Relaxed point defects in AgCdAlTe3 (Cm)

Each is one defect in a periodic cell, named by the atoms that it adds and removes. Nearby atoms may have rearranged, and its site needn't be the most stable one. Unless it was free, the lattice is the bulk crystal's, which may come from another functional.

One interstitial H atom (Ag8Al8Cd8HTe24, charge +1), loosely relaxed in r2SCAN+rVV10:
49
Lattice="2.7708 8.8533 -5.8052 2.7708 -8.8533 -5.8052 -12.0607 0 -5.7519" pbc="T T T"
Te -7.123 -2.162 -15.877
Cd -2.683 0.032 -15.449
Te -3.281 -2.197 -13.897
Te -3.283 2.287 -13.92
Al -5.88 -2.172 -13.63
Al -5.877 2.255 -13.633
Te -6.549 -4.389 -12.24
Te -6.539 0.044 -12.238
Te -6.553 4.465 -12.236
Ag -9.218 -8.807 -11.556
Ag -9.211 0.044 -11.559
Ag -1.803 2.249 -11.571
Ag -9.221 -4.375 -11.54
Ag -1.811 -2.244 -11.532
Ag -9.225 4.471 -11.525
Te -9.889 -6.595 -10.076
Te -2.484 -4.48 -10.082
Te -9.905 -2.16 -10.076
Te -2.471 0.017 -10.114
Te -9.895 2.244 -10.073
Te -2.531 4.436 -10.047
Cd -5.26 -4.396 -9.72
Cd 2.188 -2.182 -9.684
Cd -5.23 0.071 -9.725
Cd 2.201 2.246 -9.653
Cd -5.318 4.478 -9.693
Te 1.391 -4.398 -8.157
Te -6.08 -2.156 -8.221
Te 1.381 0.026 -8.155
Te -6.06 2.246 -8.162
Te 1.385 4.467 -8.141
Al -1.186 -4.41 -7.854
Al -1.203 0.046 -7.879
Al -8.662 -2.188 -7.831
Al -8.647 2.259 -7.831
Al -1.189 4.473 -7.835
Al -1.168 -8.804 -7.702
Te -1.824 -2.178 -6.455
Te -1.878 -6.581 -6.391
Te -9.31 0.036 -6.438
Te -1.842 2.245 -6.45
Te -1.898 6.664 -6.419
Ag -4.487 -2.594 -6.061
Ag -4.521 2.25 -5.885
H -5.048 -1.441 -4.606
Te -5.347 0.225 -4.142
Cd -0.59 -2.191 -3.88
Cd -0.584 2.256 -3.892
Te -1.394 0.037 -2.36

One interstitial H atom (Ag8Al8Cd8HTe24, charge -1), loosely relaxed in r2SCAN+rVV10:
49
Lattice="2.7708 8.8533 -5.8052 2.7708 -8.8533 -5.8052 -12.0607 0 -5.7519" pbc="T T T"
Te -7.137 -2.151 -15.796
Te -3.323 -2.168 -13.898
Te -3.199 2.211 -13.914
Al -5.716 2.899 -13.926
Al -5.919 -2.175 -13.507
Te -6.468 0.134 -12.348
Te -6.572 -4.426 -12.151
Te -6.699 4.423 -11.986
Ag -1.823 -2.147 -11.565
Ag -9.069 -0.001 -11.542
Ag -1.807 2.196 -11.508
Te -9.96 -6.665 -10.122
Te -2.411 -4.427 -10.128
Te -9.962 -2.203 -10.121
Te -2.58 0.005 -10.033
Te -9.907 2.146 -9.99
Te -2.516 4.427 -10.049
Cd -5.416 -0.004 -9.776
Cd 2.17 -2.155 -9.694
Cd 2.144 2.204 -9.659
Cd -5.15 -4.426 -9.644
Cd -5.258 4.43 -9.511
H -8.124 -4.431 -8.805
Te 1.349 -4.43 -8.257
Al -8.485 -2.918 -8.125
Te -5.973 -2.212 -8.109
Te 1.351 0.004 -8.09
Te -6.095 2.174 -8.093
Te 1.338 4.424 -8.117
Al -1.219 -4.431 -7.853
Al -1.245 -0.011 -7.843
Al -1.249 4.425 -7.811
Al -8.692 2.175 -7.701
Te -9.234 -0.133 -6.541
Te -1.894 -6.629 -6.423
Te -1.893 -2.231 -6.425
Te -1.902 2.192 -6.423
Te -1.903 6.658 -6.423
Ag 2.728 -4.435 -5.887
Ag -4.592 2.148 -5.763
Ag -4.577 -2.194 -5.706
Ag -11.836 -0.01 -5.741
Ag 2.619 4.424 -5.659
Te -5.349 -0.004 -4.23
Cd -8.184 0.008 -3.972
Cd -0.63 -2.213 -3.853
Cd -0.6 2.149 -3.889
Te -1.42 -0.011 -2.286
Al -4.015 0.006 -2.039

One interstitial H atom (Ag8Al8Cd8HTe24, atomic moments summing to 0.4 μB), loosely relaxed in r2SCAN+rVV10:
49
Lattice="2.7708 8.8533 -5.8052 2.7708 -8.8533 -5.8052 -12.0607 0 -5.7519" pbc="T T T"
Te -7.138 -2.158 -15.895
Te -3.313 2.271 -13.952
Te -3.292 -2.174 -13.94
Al -5.887 -2.172 -13.658
Al -5.901 2.244 -13.66
Al 1.596 0.055 -13.129
Te -6.539 -4.395 -12.255
Te -6.549 4.465 -12.252
Te -6.55 0.037 -12.242
Ag -9.225 -4.392 -11.567
Ag -1.821 -2.259 -11.585
Ag -9.252 0.04 -11.601
Ag -1.844 2.271 -11.605
Ag -9.23 4.473 -11.548
Te -2.436 0.013 -10.154
Te -9.908 -6.612 -10.1
Te -2.506 -4.463 -10.103
Te -9.894 -2.174 -10.084
Te -9.897 2.245 -10.083
Te -2.545 4.433 -10.057
Cd 2.151 -2.226 -9.772
Cd 2.156 2.284 -9.764
Cd -5.323 -8.809 -9.669
Cd -5.267 -4.388 -9.71
Cd -5.192 0.06 -9.744
Cd -5.319 4.471 -9.692
Te 1.36 -4.387 -8.165
Te -6.051 -2.143 -8.189
Te 1.41 0.028 -8.245
Te -6.041 2.228 -8.155
Te 1.365 4.441 -8.152
Al -1.231 -4.268 -7.859
Al -1.165 0.038 -7.911
Al -8.641 -2.181 -7.842
Al -8.633 2.244 -7.847
Al -1.22 4.324 -7.828
Te -1.929 6.422 -6.454
Te -1.943 -6.335 -6.431
Te -1.813 -2.076 -6.432
Te -9.284 0.032 -6.431
Te -1.845 2.133 -6.439
Ag -4.466 -2.533 -5.992
Ag -11.983 0.038 -5.796
Ag -4.528 2.204 -5.841
H -4.964 -1.381 -4.455
Te -5.244 0.265 -3.947
Cd -0.596 2.233 -3.864
Cd -0.585 -2.177 -3.838
Te -1.432 0.034 -2.355
